Relaxed structures from a DFT study of these cases:
- cleavage on the (111) plane of NiSi2 (Fm-3m); fluorite-type structure
- the (111) surface of NiSi2 (Fm-3m); fluorite-type structure, cut between atomic planes 1.55 Å apart, with Si outermost on both sides

They can include metastable forms, forms that only their symmetry keeps from distorting, and reference structures, such as a clean host or a free molecule. Many lattices were held, and may come from another functional. Learned potentials proposed many of the starting structures, and made any amorphous part.

A slab (5 Ni and 10 Si atoms), relaxed in r2SCAN with the first 3 atoms held:
15
Lattice="3.8068 0 0 1.9034 3.2968 0 0 0 26.5" pbc="T T F"
Si 3.808 2.197 12.466
Ni 1.905 3.296 13.243
Si 1.905 1.098 14.02
Si 5.689 3.296 6.348
Ni 1.881 1.099 7.059
Si 3.787 2.197 7.764
Si 1.89 1.094 9.348
Ni 3.794 2.192 10.125
Si 5.7 3.293 10.913
Si 0.013 0.002 15.574
Ni 1.919 1.102 16.362
Si 3.823 2.201 17.138
Si 1.927 1.098 18.723
Ni 3.832 2.196 19.427
Si 1.928 3.296 20.139
